Relaxed surfaces of Ca2CrWO6 (P21/c)

Miller indices refer to the conventional cell with roughly a = 5.4 Å, b = 5.5 Å, c = 9.4 Å, beta = 124.5°. A slab's termination, or an adsorbate's site, needn't be the most stable one. Unless it was free, the lattice is the bulk crystal's, which may come from another functional.

A (010) slab with H added as an adsorbate (Ca8Cr4HO24W4, net moment 1 μB), relaxed in r2SCAN+U with the first 12 atoms held:
41
Lattice="5.394 0 0 -0.0179 7.5734 0 0 0 26.6261" pbc="T T F"
O 1.086 4.343 6.462
O 3.818 3.536 6.927
W 0.021 3.782 7.746
Ca 2.712 5.425 7.712
O 0.461 1.942 7.794
Cr 0.079 0.028 8.14
O 4.941 5.684 8.177
Ca 2.759 2.007 8.269
O 1.909 7.301 8.722
O 1.516 4.048 9.106
O 4.227 0.461 9.535
O 4.229 3.462 9.576
Ca 5.364 5.504 10.468
O 2.159 1.823 10.592
W 2.646 7.544 10.615
Cr 2.633 3.752 10.713
O 3.044 5.695 10.768
Ca 5.256 1.929 10.966
O 0.981 7.228 11.764
O 1.08 4.097 11.878
O 3.702 0.251 12.312
O 3.706 3.426 12.313
Ca 2.495 5.683 13.226
O 0.29 1.922 13.379
Cr 5.319 7.559 13.433
W 5.251 3.764 13.494
O 4.861 5.61 13.588
Ca 2.609 1.719 13.679
O 1.538 7.289 14.56
O 1.405 4.08 14.76
O 4.325 0.335 15.089
Cr 3.025 3.764 15.9
Ca 0.125 5.855 15.968
O 2.397 1.858 16.084
H 0.063 3.638 16.062
O 3.164 5.708 16.055
W 2.819 7.529 16.38
Ca 0.134 1.523 16.79
O 4.849 3.686 16.827
O 1.264 7.251 17.286
O 3.931 0.246 17.731

A (010) slab with H added as an adsorbate (Ca8Cr4HO24W4, net moment 1 μB), relaxed in r2SCAN+U with the first 12 atoms held:
41
Lattice="5.394 0 0 -0.0179 7.5734 0 0 0 26.6261" pbc="T T F"
O 1.086 4.343 6.462
O 3.818 3.536 6.927
W 0.021 3.782 7.746
Ca 2.712 5.425 7.712
O 0.461 1.942 7.794
Cr 0.079 0.028 8.14
O 4.941 5.684 8.177
Ca 2.759 2.007 8.269
O 1.909 7.301 8.722
O 1.516 4.048 9.106
O 4.227 0.461 9.535
O 4.229 3.462 9.576
Ca 5.363 5.502 10.457
O 2.169 1.818 10.59
W 2.648 7.544 10.616
Cr 2.639 3.75 10.713
O 3.037 5.693 10.764
Ca 5.268 1.929 10.976
O 0.986 7.196 11.781
O 1.062 4.051 11.86
O 3.698 0.254 12.32
O 3.703 3.47 12.326
Ca 2.49 5.739 13.22
O 0.351 1.928 13.296
Cr 5.337 0.035 13.452
W 5.275 3.831 13.473
Ca 2.615 1.752 13.669
O 4.812 5.634 13.703
O 1.541 7.327 14.591
O 1.41 4.147 14.757
O 4.32 0.402 15.106
Cr 2.984 3.823 15.932
H 0.072 3.686 16.001
Ca 0.123 5.931 16.012
O 2.38 1.922 16.098
O 3.144 5.76 16.108
W 2.829 0.015 16.394
Ca 0.129 1.583 16.793
O 4.854 3.754 16.765
O 1.266 7.328 17.321
O 3.938 0.297 17.739

A (010) slab with H added as an adsorbate (Ca8Cr4HO24W4, net moment 1 μB), relaxed in r2SCAN+U with the first 12 atoms held:
41
Lattice="5.394 0 0 -0.0179 7.5734 0 0 0 26.6261" pbc="T T F"
O 1.086 4.343 6.462
O 3.818 3.536 6.927
W 0.021 3.782 7.746
Ca 2.712 5.425 7.712
O 0.461 1.942 7.794
Cr 0.079 0.028 8.14
O 4.941 5.684 8.177
Ca 2.759 2.007 8.269
O 1.909 7.301 8.722
O 1.516 4.048 9.106
O 4.227 0.461 9.535
O 4.229 3.462 9.576
Ca 5.351 5.491 10.478
O 2.153 1.821 10.586
W 2.644 7.55 10.592
Cr 2.637 3.743 10.729
O 3.03 5.687 10.748
Ca 5.248 1.936 10.997
O 0.989 7.216 11.751
O 1.033 4.04 11.877
O 3.721 0.257 12.268
O 3.704 3.413 12.38
Ca 2.515 5.72 13.12
O 0.34 1.903 13.408
Cr 5.308 7.521 13.407
W 5.342 3.762 13.547
O 4.818 5.602 13.512
Ca 2.666 1.698 13.67
O 1.503 7.218 14.554
O 1.489 4.311 14.663
O 4.189 0.194 15.024
O 4.51 3.518 15.365
Ca -0.011 5.81 15.832
O 2.133 1.948 15.926
Cr 2.686 3.781 16.102
W 2.635 0.088 16.398
Ca 5.338 1.633 16.384
O 3.233 5.617 16.881
O 1.02 7.255 17.178
O 3.767 0.677 17.652
H 3.185 5.611 17.846

A (010) slab with H added as an adsorbate (Ca8Cr4HO24W4, net moment 1 μB), relaxed in r2SCAN+U with the first 12 atoms held:
41
Lattice="5.394 0 0 -0.0179 7.5734 0 0 0 26.6261" pbc="T T F"
O 1.086 4.343 6.462
O 3.818 3.536 6.927
W 0.021 3.782 7.746
Ca 2.712 5.425 7.712
O 0.461 1.942 7.794
Cr 0.079 0.028 8.14
O 4.941 5.684 8.177
Ca 2.759 2.007 8.269
O 1.909 7.301 8.722
O 1.516 4.048 9.106
O 4.227 0.461 9.535
O 4.229 3.462 9.576
Ca 5.352 5.494 10.474
O 2.173 1.828 10.579
W 2.642 7.554 10.604
Cr 2.633 3.754 10.704
O 3.033 5.699 10.743
Ca 5.282 1.905 10.988
O 0.977 7.189 11.761
O 1.06 4.059 11.867
O 3.686 0.298 12.301
O 3.779 3.458 12.337
Ca 2.491 5.724 13.122
O 0.417 1.839 13.296
Cr 5.276 7.524 13.419
W 5.314 3.748 13.518
O 4.718 5.655 13.621
Ca 2.664 1.836 13.676
O 1.437 4.215 14.55
O 1.512 7.178 14.632
O 4.114 0.244 15.132
O 4.347 3.404 15.206
Ca 5.339 5.746 15.847
O 2.009 1.906 15.98
Cr 2.575 3.777 16.302
W 2.523 0.153 16.359
Ca 5.198 1.737 16.578
O 3.143 5.685 16.774
O 0.965 7.281 17.209
O 3.56 0.631 17.717
H 3.133 5.692 17.741

A (010) slab with H added as an adsorbate (Ca8Cr4HO24W4, net moment 1 μB), relaxed in r2SCAN+U with the first 12 atoms held:
41
Lattice="5.394 0 0 -0.0179 7.5734 0 0 0 26.6261" pbc="T T F"
O 1.086 4.343 6.462
O 3.818 3.536 6.927
W 0.021 3.782 7.746
Ca 2.712 5.425 7.712
O 0.461 1.942 7.794
Cr 0.079 0.028 8.14
O 4.941 5.684 8.177
Ca 2.759 2.007 8.269
O 1.909 7.301 8.722
O 1.516 4.048 9.106
O 4.227 0.461 9.535
O 4.229 3.462 9.576
Ca 5.356 5.517 10.467
O 2.166 1.838 10.577
W 2.642 7.56 10.612
Cr 2.642 3.759 10.711
O 3.043 5.697 10.765
Ca 5.266 1.915 10.972
O 0.985 7.23 11.736
O 1.017 4.052 11.86
O 3.709 0.274 12.288
O 3.772 3.468 12.349
Ca 2.585 5.781 13.194
O 0.372 1.916 13.308
Cr 5.336 7.561 13.428
W 5.347 3.769 13.509
O 4.873 5.63 13.544
Ca 2.702 1.767 13.738
O 1.505 4.166 14.443
O 1.533 7.251 14.55
O 4.26 0.334 15.055
O 4.369 3.459 15.099
Ca 0.068 5.792 15.945
O 2.22 1.88 15.972
Cr 2.643 3.809 16.216
O 3.145 5.748 16.272
W 2.732 0.014 16.402
Ca 0.028 1.762 16.597
H 1.124 3.985 17.133
O 1.117 7.347 17.219
O 3.798 0.537 17.697

A (010) slab with H added as an adsorbate (Ca8Cr4HO24W4, net moment 1 μB), relaxed in r2SCAN+U with the first 12 atoms held:
41
Lattice="5.394 0 0 -0.0179 7.5734 0 0 0 26.6261" pbc="T T F"
O 1.086 4.343 6.462
O 3.818 3.536 6.927
W 0.021 3.782 7.746
Ca 2.712 5.425 7.712
O 0.461 1.942 7.794
Cr 0.079 0.028 8.14
O 4.941 5.684 8.177
Ca 2.759 2.007 8.269
O 1.909 7.301 8.722
O 1.516 4.048 9.106
O 4.227 0.461 9.535
O 4.229 3.462 9.576
Ca 5.353 5.468 10.484
O 2.171 1.809 10.62
W 2.656 7.534 10.589
Cr 2.622 3.745 10.73
O 3.027 5.683 10.733
Ca 5.26 1.976 11.011
O 1.027 7.17 11.794
O 1.023 4.042 11.864
O 3.726 0.237 12.287
O 3.714 3.462 12.352
Ca 2.523 5.673 13.115
O 0.37 1.845 13.357
Cr 5.323 7.507 13.384
Ca 2.599 1.801 13.499
W 5.315 3.767 13.603
O 4.763 5.668 13.694
O 1.52 4.267 14.632
O 1.512 7.267 14.713
O 4.252 0.278 15.027
O 4.741 3.605 15.71
O 2.318 1.913 15.876
Ca 0.123 5.731 15.916
Cr 2.853 3.831 15.951
W 2.858 0.032 16.232
Ca 0.11 1.676 16.318
O 3.125 5.764 16.387
O 1.091 7.371 17.357
O 3.776 0.6 17.636
H 1.208 7.338 18.31

A (010) slab with H added as an adsorbate (Ca8Cr4HO24W4, net moment 1 μB), relaxed in r2SCAN+U with the first 12 atoms held:
41
Lattice="5.394 0 0 -0.0179 7.5734 0 0 0 26.6261" pbc="T T F"
O 1.086 4.343 6.462
O 3.818 3.536 6.927
W 0.021 3.782 7.746
Ca 2.712 5.425 7.712
O 0.461 1.942 7.794
Cr 0.079 0.028 8.14
O 4.941 5.684 8.177
Ca 2.759 2.007 8.269
O 1.909 7.301 8.722
O 1.516 4.048 9.106
O 4.227 0.461 9.535
O 4.229 3.462 9.576
Ca 5.352 5.498 10.474
O 2.16 1.819 10.582
W 2.648 7.549 10.601
Cr 2.632 3.747 10.722
O 3.03 5.691 10.755
Ca 5.259 1.935 10.981
O 1.001 7.203 11.775
O 1.024 4.037 11.851
O 3.713 0.268 12.289
O 3.693 3.433 12.369
Ca 2.518 5.736 13.162
O 0.367 1.895 13.354
Cr 5.319 7.534 13.409
W 5.329 3.758 13.51
O 4.82 5.612 13.523
Ca 2.674 1.767 13.695
O 1.491 4.246 14.594
O 1.473 7.229 14.656
O 4.225 0.259 15.022
O 4.509 3.482 15.321
Ca 5.37 5.734 15.84
O 2.129 1.939 15.939
Cr 2.665 3.819 16.046
W 2.754 0.015 16.342
Ca 5.385 1.662 16.38
O 3.144 5.686 16.393
O 0.948 7.239 17.363
O 3.668 0.706 17.687
H 1.032 7.024 18.295

A (010) slab with H added as an adsorbate (Ca8Cr4HO24W4, net moment 1 μB), relaxed in r2SCAN+U with the first 12 atoms held:
41
Lattice="5.394 0 0 -0.0179 7.5734 0 0 0 26.6261" pbc="T T F"
O 1.086 4.343 6.462
O 3.818 3.536 6.927
W 0.021 3.782 7.746
Ca 2.712 5.425 7.712
O 0.461 1.942 7.794
Cr 0.079 0.028 8.14
O 4.941 5.684 8.177
Ca 2.759 2.007 8.269
O 1.909 7.301 8.722
O 1.516 4.048 9.106
O 4.227 0.461 9.535
O 4.229 3.462 9.576
Ca 5.348 5.491 10.47
O 2.161 1.823 10.577
W 2.641 7.555 10.602
Cr 2.633 3.746 10.721
O 3.027 5.697 10.756
Ca 5.254 1.935 10.988
O 1.031 4.033 11.848
O 0.981 7.214 11.757
O 3.696 0.283 12.299
O 3.701 3.426 12.365
Ca 2.515 5.718 13.139
O 0.354 1.892 13.389
Cr 5.294 7.532 13.406
W 5.33 3.761 13.509
O 4.832 5.611 13.512
Ca 2.68 1.785 13.74
O 1.515 4.21 14.597
O 1.488 7.2 14.585
O 4.161 0.219 15.052
O 4.469 3.498 15.282
Ca 5.35 5.744 15.856
O 2.198 1.926 16.039
Cr 2.635 3.867 16.119
Ca 5.348 1.688 16.347
W 2.564 7.535 16.338
O 3.183 5.676 16.553
O 1.01 7.302 17.229
O 3.804 0.621 17.789
H 4.283 7.519 18.264
